Relaxed surfaces of P5Ni29Al5 (P4mm)

Miller indices refer to the conventional cell with roughly a = 3.6 Å, c = 34.2 Å. A slab's termination, or an adsorbate's site, needn't be the most stable one. Unless it was free, the lattice is the bulk crystal's, which may come from another functional.

A (001) slab (5 Al, 29 Ni and 5 P atoms, net moment 4 μB), relaxed in r2SCAN with the first 29 atoms held:
39
Lattice="3.5688 0 0 0 3.5688 0 0 0 46.7611" pbc="T T F"
Ni 1.784 0 11.767
Ni 0 1.784 11.767
P 0 0 13.08
Ni 1.784 0 14.383
Ni 0 1.784 14.383
Ni 0 0 16.149
Al 1.784 1.784 16.155
Ni 1.784 0 17.918
Ni 0 1.784 17.918
P 0 0 19.23
Ni 1.784 0 20.536
Ni 0 1.784 20.536
Ni 0 0 22.323
Al 1.784 1.784 22.293
Ni 1.784 0 24.069
Ni 0 1.784 24.069
Ni 0 0 25.744
Ni 1.784 1.784 25.743
Ni 1.784 0 27.419
Ni 0 1.784 27.419
Ni 0 0 29.165
Al 1.784 1.784 29.191
Ni 1.784 0 30.95
Ni 0 1.784 30.95
P 0 0 32.254
Ni 1.784 0 33.568
Ni 0 1.784 33.568
Ni 0 0 35.336
Al 1.784 1.784 35.324
P 0 0 7.009
Ni 1.784 0 8.224
Ni 0 1.784 8.224
Ni 0 0 10.006
Al 1.784 1.784 9.991
Ni 1.784 0 37.091
Ni 0 1.784 37.091
P 0 0 38.447
Ni 1.784 0 39.669
Ni 0 1.784 39.669

A (001) slab (5 Al, 29 Ni and 5 P atoms, net moment 3.1 μB), relaxed in RPBE with the first 31 atoms held:
39
Lattice="3.6405 0 0 0 3.6405 0 0 0 47.3675" pbc="T T F"
Ni 0 0 10.055
Al 1.82 1.82 10.061
Ni 1.82 0 11.86
Ni 0 1.82 11.86
P 0 0 13.19
Ni 1.82 0 14.512
Ni 0 1.82 14.512
Ni 0 0 16.317
Al 1.82 1.82 16.323
Ni 1.82 0 18.125
Ni 0 1.82 18.125
P 0 0 19.455
Ni 1.82 0 20.779
Ni 0 1.82 20.779
Ni 0 0 22.601
Al 1.82 1.82 22.576
Ni 1.82 0 24.374
Ni 0 1.82 24.374
Ni 0 0 26.094
Ni 1.82 1.82 26.093
Ni 1.82 0 27.813
Ni 0 1.82 27.813
Ni 0 0 29.586
Al 1.82 1.82 29.609
Ni 1.82 0 31.408
Ni 0 1.82 31.408
P 0 0 32.729
Ni 1.82 0 34.061
Ni 0 1.82 34.061
Ni 0 0 35.867
Al 1.82 1.82 35.857
P 0 0 7.015
Ni 1.82 0 8.24
Ni 0 1.82 8.24
Ni 1.82 0 37.662
Ni 0 1.82 37.662
P 0 0 39.037
Ni 1.82 0 40.278
Ni 0 1.82 40.278

A (001) slab with N added as an adsorbate (10 Al, 1 N, 58 Ni and 10 P atoms, net moment 6.4 μB), relaxed in RPBE with the first 68 atoms held:
79
Lattice="3.6405 3.6405 0 -3.6405 3.6405 0 0 0 47.3675" pbc="T T F"
P 0 0 5.765
P 0 3.64 5.765
Ni 0 1.82 6.99
Ni -1.82 3.64 6.99
Ni 1.82 3.64 6.99
Ni 0 5.461 6.99
Ni 0 0 8.805
Al -1.82 1.82 8.811
Al 1.82 1.82 8.811
Ni 0 3.64 8.805
Ni 0 1.82 10.61
Ni -1.82 3.64 10.61
Ni 1.82 3.64 10.61
Ni 0 5.461 10.61
P 0 0 11.94
P 0 3.64 11.94
Ni 0 1.82 13.262
Ni -1.82 3.64 13.262
Ni 1.82 3.64 13.262
Ni 0 5.461 13.262
Ni 0 0 15.067
Al -1.82 1.82 15.073
Al 1.82 1.82 15.073
Ni 0 3.64 15.067
Ni 0 1.82 16.875
Ni -1.82 3.64 16.875
Ni 1.82 3.64 16.875
Ni 0 5.461 16.875
P 0 0 18.205
P 0 3.64 18.205
Ni 0 1.82 19.529
Ni -1.82 3.64 19.529
Ni 1.82 3.64 19.529
Ni 0 5.461 19.529
Al -1.82 1.82 21.326
Al 1.82 1.82 21.326
Ni 0 0 21.351
Ni 0 3.64 21.351
Ni 0 1.82 23.124
Ni -1.82 3.64 23.124
Ni 1.82 3.64 23.124
Ni 0 5.461 23.124
Ni 0 0 24.844
Ni -1.82 1.82 24.843
Ni 1.82 1.82 24.843
Ni 0 3.64 24.844
Ni 0 1.82 26.563
Ni -1.82 3.64 26.563
Ni 1.82 3.64 26.563
Ni 0 5.461 26.563
Ni 0 0 28.336
Ni 0 3.64 28.336
Al -1.82 1.82 28.359
Al 1.82 1.82 28.359
Ni 0 1.82 30.158
Ni -1.82 3.64 30.158
Ni 1.82 3.64 30.158
Ni 0 5.461 30.158
P 0 0 31.479
P 0 3.64 31.479
Ni 0 1.82 32.811
Ni -1.82 3.64 32.811
Ni 1.82 3.64 32.811
Ni 0 5.461 32.811
Ni 0 0 34.617
Al -1.82 1.82 34.607
Al 1.82 1.82 34.607
Ni 0 3.64 34.617
Ni 0.002 1.82 36.411
Ni -1.82 3.642 36.411
Ni 1.82 3.639 36.411
Ni -0.002 5.461 36.411
P 0 0 37.753
P 0 3.64 37.753
Ni -0.074 1.82 39.074
Ni -1.82 3.566 39.074
Ni 1.82 3.715 39.074
Ni 0.074 5.461 39.074
N -1.82 1.82 39.737

A (001) slab (10 Al, 58 Ni and 10 P atoms, net moment 6.3 μB), relaxed in RPBE with the first 68 atoms held:
78
Lattice="3.6405 3.6405 0 -3.6405 3.6405 0 0 0 47.3675" pbc="T T F"
P 0 0 5.765
P 0 3.64 5.765
Ni 0 1.82 6.99
Ni -1.82 3.64 6.99
Ni 1.82 3.64 6.99
Ni 0 5.461 6.99
Ni 0 0 8.805
Al -1.82 1.82 8.811
Al 1.82 1.82 8.811
Ni 0 3.64 8.805
Ni 0 1.82 10.61
Ni -1.82 3.64 10.61
Ni 1.82 3.64 10.61
Ni 0 5.461 10.61
P 0 0 11.94
P 0 3.64 11.94
Ni 0 1.82 13.262
Ni -1.82 3.64 13.262
Ni 1.82 3.64 13.262
Ni 0 5.461 13.262
Ni 0 0 15.067
Al -1.82 1.82 15.073
Al 1.82 1.82 15.073
Ni 0 3.64 15.067
Ni 0 1.82 16.875
Ni -1.82 3.64 16.875
Ni 1.82 3.64 16.875
Ni 0 5.461 16.875
P 0 0 18.205
P 0 3.64 18.205
Ni 0 1.82 19.529
Ni -1.82 3.64 19.529
Ni 1.82 3.64 19.529
Ni 0 5.461 19.529
Al -1.82 1.82 21.326
Al 1.82 1.82 21.326
Ni 0 0 21.351
Ni 0 3.64 21.351
Ni 0 1.82 23.124
Ni -1.82 3.64 23.124
Ni 1.82 3.64 23.124
Ni 0 5.461 23.124
Ni 0 0 24.844
Ni -1.82 1.82 24.843
Ni 1.82 1.82 24.843
Ni 0 3.64 24.844
Ni 0 1.82 26.563
Ni -1.82 3.64 26.563
Ni 1.82 3.64 26.563
Ni 0 5.461 26.563
Ni 0 0 28.336
Ni 0 3.64 28.336
Al -1.82 1.82 28.359
Al 1.82 1.82 28.359
Ni 0 1.82 30.158
Ni -1.82 3.64 30.158
Ni 1.82 3.64 30.158
Ni 0 5.461 30.158
P 0 0 31.479
P 0 3.64 31.479
Ni 0 1.82 32.811
Ni -1.82 3.64 32.811
Ni 1.82 3.64 32.811
Ni 0 5.461 32.811
Ni 0 0 34.617
Al -1.82 1.82 34.607
Al 1.82 1.82 34.607
Ni 0 3.64 34.617
Ni 0.001 1.82 36.415
Ni -1.82 3.641 36.415
Ni 1.82 3.64 36.415
Ni -0.001 5.461 36.415
P 0 0 37.795
P 0 3.64 37.795
Ni -0.001 1.82 39.031
Ni -1.82 3.64 39.031
Ni 1.82 3.641 39.031
Ni 0.001 5.461 39.031

A (001) slab with O added as an adsorbate (10 Al, 58 Ni, 1 O and 10 P atoms, net moment 6.3 μB), relaxed in RPBE with the first 68 atoms held:
79
Lattice="3.6405 3.6405 0 -3.6405 3.6405 0 0 0 47.3675" pbc="T T F"
Ni 0 1.82 5.839
Ni -1.82 3.64 5.839
Ni 1.82 3.64 5.839
Ni 0 5.461 5.839
P 0 0 7.08
P 0 3.64 7.08
Ni 0 1.82 8.455
Ni -1.82 3.64 8.455
Ni 1.82 3.64 8.455
Ni 0 5.461 8.455
Ni 0 0 10.25
Al -1.82 1.82 10.26
Al 1.82 1.82 10.26
Ni 0 3.64 10.25
Ni 0 1.82 12.057
Ni -1.82 3.64 12.057
Ni 1.82 3.64 12.057
Ni 0 5.461 12.057
P 0 0 13.389
P 0 3.64 13.389
Ni 0 1.82 14.709
Ni -1.82 3.64 14.709
Ni 1.82 3.64 14.709
Ni 0 5.461 14.709
Ni 0 0 16.531
Al -1.82 1.82 16.509
Al 1.82 1.82 16.509
Ni 0 3.64 16.531
Ni 0 1.82 18.305
Ni -1.82 3.64 18.305
Ni 1.82 3.64 18.305
Ni 0 5.461 18.305
Ni 0 0 20.024
Ni -1.82 1.82 20.024
Ni 1.82 1.82 20.024
Ni 0 3.64 20.024
Ni 0 1.82 21.743
Ni -1.82 3.64 21.743
Ni 1.82 3.64 21.743
Ni 0 5.461 21.743
Ni 0 0 23.516
Al -1.82 1.82 23.541
Al 1.82 1.82 23.541
Ni 0 3.64 23.516
Ni 0 1.82 25.339
Ni -1.82 3.64 25.339
Ni 1.82 3.64 25.339
Ni 0 5.461 25.339
P 0 0 26.662
P 0 3.64 26.662
Ni 0 1.82 27.992
Ni -1.82 3.64 27.992
Ni 1.82 3.64 27.992
Ni 0 5.461 27.992
Ni 0 0 29.801
Al -1.82 1.82 29.795
Al 1.82 1.82 29.795
Ni 0 3.64 29.801
Ni 0 1.82 31.605
Ni -1.82 3.64 31.605
Ni 1.82 3.64 31.605
Ni 0 5.461 31.605
P 0 0 32.927
P 0 3.64 32.927
Ni 0 1.82 34.258
Ni -1.82 3.64 34.258
Ni 1.82 3.64 34.258
Ni 0 5.461 34.258
Ni 0 3.641 36.026
Al -1.82 1.82 36.078
Al 1.82 1.82 36.078
Ni 3.64 3.64 36.084
Ni 0 1.849 37.879
Ni -1.792 3.64 37.879
Ni 1.791 3.64 37.88
Ni 0 5.431 37.88
P 3.64 3.64 39.031
P -0.001 3.639 39.186
O 0.005 3.646 40.683

A (001) slab with O added as an adsorbate (10 Al, 58 Ni, 1 O and 10 P atoms, net moment 7.3 μB), relaxed in RPBE with the first 68 atoms held:
79
Lattice="3.6405 3.6405 0 -3.6405 3.6405 0 0 0 47.3675" pbc="T T F"
P 0 0 5.765
P 0 3.64 5.765
Ni 0 1.82 6.99
Ni -1.82 3.64 6.99
Ni 1.82 3.64 6.99
Ni 0 5.461 6.99
Ni 0 0 8.805
Al -1.82 1.82 8.811
Al 1.82 1.82 8.811
Ni 0 3.64 8.805
Ni 0 1.82 10.61
Ni -1.82 3.64 10.61
Ni 1.82 3.64 10.61
Ni 0 5.461 10.61
P 0 0 11.94
P 0 3.64 11.94
Ni 0 1.82 13.262
Ni -1.82 3.64 13.262
Ni 1.82 3.64 13.262
Ni 0 5.461 13.262
Ni 0 0 15.067
Al -1.82 1.82 15.073
Al 1.82 1.82 15.073
Ni 0 3.64 15.067
Ni 0 1.82 16.875
Ni -1.82 3.64 16.875
Ni 1.82 3.64 16.875
Ni 0 5.461 16.875
P 0 0 18.205
P 0 3.64 18.205
Ni 0 1.82 19.529
Ni -1.82 3.64 19.529
Ni 1.82 3.64 19.529
Ni 0 5.461 19.529
Al -1.82 1.82 21.326
Al 1.82 1.82 21.326
Ni 0 0 21.351
Ni 0 3.64 21.351
Ni 0 1.82 23.124
Ni -1.82 3.64 23.124
Ni 1.82 3.64 23.124
Ni 0 5.461 23.124
Ni 0 0 24.844
Ni -1.82 1.82 24.843
Ni 1.82 1.82 24.843
Ni 0 3.64 24.844
Ni 0 1.82 26.563
Ni -1.82 3.64 26.563
Ni 1.82 3.64 26.563
Ni 0 5.461 26.563
Ni 0 0 28.336
Ni 0 3.64 28.336
Al -1.82 1.82 28.359
Al 1.82 1.82 28.359
Ni 0 1.82 30.158
Ni -1.82 3.64 30.158
Ni 1.82 3.64 30.158
Ni 0 5.461 30.158
P 0 0 31.479
P 0 3.64 31.479
Ni 0 1.82 32.811
Ni -1.82 3.64 32.811
Ni 1.82 3.64 32.811
Ni 0 5.461 32.811
Ni 0 0 34.617
Al -1.82 1.82 34.607
Al 1.82 1.82 34.607
Ni 0 3.64 34.617
Ni -0.003 1.82 36.41
Ni -1.82 3.637 36.41
Ni 1.82 3.644 36.41
Ni 0.003 5.461 36.41
P 0 0 37.763
P 0 3.64 37.763
Ni -0.05 1.82 39.074
Ni -1.82 3.59 39.074
Ni 1.82 3.691 39.074
Ni 0.05 5.461 39.074
O -1.82 1.82 39.943
